Computed properties of MgZr3As (Pm-3m)

This crystal was built from MgZr3N (Pm-3m; itself a constructed crystal) by replacing N by As.

Method
r2SCAN: meta-GGA DFT (our DFT code), gave the structure
HSE06: hybrid DFT (our DFT code), relaxed for itself
PBEsol: plane-wave DFT (VASP), relaxed for itself

Computing times, on virtual CPUs of a shared AMD EPYC server
Method | k-points | One run
r2SCAN (our DFT code) | 8×8×8 | 20 s on 1 CPU
r2SCAN (VASP) | 8×8×8 | not given
PBEsol (VASP) | 8×8×8 | not given
MS2 (GPAW) | 8×8×8 | not given
MS-PBEl (VASP) | 8×8×8 | not given
HSE06 (our DFT code) | 8×8×8 | 36 s on 6 CPUs
One run is the wall time to compute the 5-atom cell from scratch, at fixed geometry with those k-points, plus any analysis of its bands, orbitals and charges, which differs between methods.

A machine-learned potential finds that this structure, once disturbed, distorts and gains at least 257 meV per atom. HSE06 tends to make a metal's bands too wide and its moments too large, so a GGA is often nearer to measurement. The density of states is a broadened average over interpolated bands, and can be 20% or more from the value at the Fermi level itself.

Structure
The crystal is cubic (Pm-3m). Its primitive cell in JSON:
{"lattice_angstrom": [[5.0265, 0.0, 0.0], [0.0, 5.0265, 0.0], [0.0, 0.0, 5.0265]], "species": ["As", "Mg", "Zr", "Zr", "Zr"], "fractional": [[0.5, 0.5, 0.5], [0.0, 0.0, 0.0], [0.0, 0.5, 0.5], [0.5, 0.0, 0.5], [0.5, 0.5, 0.0]]}

Properties
Property | r2SCAN | HSE06 | PBEsol
Formation energy (eV/atom) | −0.133 | −0.146 | −0.054
Volume per atom (Å³) | 25.40 | 25.09 | 24.86
Bulk modulus (GPa) | n/a | 94 | 92
Density of states at E_F (states/eV per atom) | 0.70 | 0.59 | 0.75
Shear modulus (GPa) | n/a | 46 | 41
Debye temperature from elasticity (K) | n/a | 347 | 327

It has no band gap in r2SCAN, and the states at the Fermi level are mainly Zr d. It has none in HSE06 either.

Stability
At 0 K, r2SCAN finds it unstable, with imaginary vibration at the zone centre (down to 68i cm⁻¹).